Relaxed surfaces of Rh3Sb2Te6 (R-3)

Miller indices refer to the conventional cell with roughly a = 9.1 Å, c = 11.1 Å. A slab's termination, or an adsorbate's site, needn't be the most stable one. Unless it was free, the lattice is the bulk crystal's, which may come from another functional.

A (10-11) slab (6 Rh, 4 Sb and 12 Te atoms), relaxed in RPBE with the first 15 atoms held:
22
Lattice="6.5899 0 0 0.1064 6.589 0 0 0 25.9284" pbc="T T F"
Te 4.615 4.188 5.923
Sb 1.22 5.553 6.176
Te 2.546 2.18 6.375
Rh 3.618 6.417 6.848
Rh 0.244 3.213 6.889
Sb 5.928 0.748 7.543
Te 6.039 4.019 9.215
Te 2.701 5.678 9.175
Rh 0.266 6.427 10.048
Te 4.314 0.587 10.92
Te 0.976 2.246 10.881
Sb 1.126 5.553 12.508
Te 4.435 3.924 12.578
Rh 0.266 3.078 13.342
Rh 3.614 6.373 13.342
Sb 5.974 0.638 14.101
Te 2.665 2.205 14.083
Te 6.336 3.904 15.848
Te 3.009 5.519 15.821
Rh 0.532 6.406 16.39
Te 1.564 2.059 17.124
Te 4.706 0.492 17.409

A (10-11) slab with S added as an adsorbate (6 Rh, 1 S, 4 Sb and 12 Te atoms), relaxed in RPBE with the first 14 atoms held:
23
Lattice="6.5899 0 0 0.1064 6.589 0 0 0 25.9284" pbc="T T F"
Te 4.703 0.454 5.984
Te 1.557 2.04 6.273
Rh 0.541 6.372 6.99
Te 6.336 3.876 7.566
Te 3.013 5.507 7.608
Sb 5.996 0.604 9.253
Te 2.687 2.233 9.323
Rh 0.266 3.078 10.087
Rh 3.614 6.373 10.087
Te 4.435 3.924 10.85
Sb 1.126 5.553 10.92
Te 4.314 0.587 12.508
Te 0.976 2.246 12.547
Rh 0.266 6.427 13.381
Te 5.94 4.014 14.119
Te 2.679 5.604 14.179
Sb 5.691 0.776 15.821
Te 2.413 2.376 16.004
Rh 3.403 6.46 16.515
Rh 6.563 3.236 16.58
Sb 1.022 5.654 17.262
Te 4.21 4.073 17.465
S 0.385 4.015 18.889

A (10-11) slab with S added as an adsorbate (6 Rh, 1 S, 4 Sb and 12 Te atoms), relaxed in RPBE with the first 14 atoms held:
23
Lattice="6.5899 0 0 0.1064 6.589 0 0 0 25.9284" pbc="T T F"
Te 4.703 0.454 5.984
Te 1.557 2.04 6.273
Rh 0.541 6.372 6.99
Te 6.336 3.876 7.566
Te 3.013 5.507 7.608
Sb 5.996 0.604 9.253
Te 2.687 2.233 9.323
Rh 0.266 3.078 10.087
Rh 3.614 6.373 10.087
Te 4.435 3.924 10.85
Sb 1.126 5.553 10.92
Te 4.314 0.587 12.508
Te 0.976 2.246 12.547
Rh 0.266 6.427 13.381
Te 6.062 4.023 14.226
Te 2.664 5.695 14.263
Sb 6.003 0.735 15.832
Rh 0.232 3.23 16.603
Rh 3.63 6.467 16.551
Te 2.68 2.295 16.816
Sb 1.226 5.731 17.505
Te 4.78 4.439 17.669
S 1.108 2.172 18.636

A (10-11) slab with S added as an adsorbate (6 Rh, 1 S, 4 Sb and 12 Te atoms), relaxed in RPBE with the first 14 atoms held:
23
Lattice="6.5899 0 0 0.1064 6.589 0 0 0 25.9284" pbc="T T F"
Te 4.703 0.454 5.984
Te 1.557 2.04 6.273
Rh 0.541 6.372 6.99
Te 6.336 3.876 7.566
Te 3.013 5.507 7.608
Sb 5.996 0.604 9.253
Te 2.687 2.233 9.323
Rh 0.266 3.078 10.087
Rh 3.614 6.373 10.087
Te 4.435 3.924 10.85
Sb 1.126 5.553 10.92
Te 4.314 0.587 12.508
Te 0.976 2.246 12.547
Rh 0.266 6.427 13.381
Te 5.932 4.043 14.113
Te 2.688 5.704 14.276
Sb 5.784 0.737 15.805
Rh 6.633 3.226 16.452
Te 2.423 2.305 16.552
Rh 3.459 6.477 16.641
Sb 1.011 5.57 17.315
Te 4.587 4.305 17.773
S 6.217 5.563 19.348
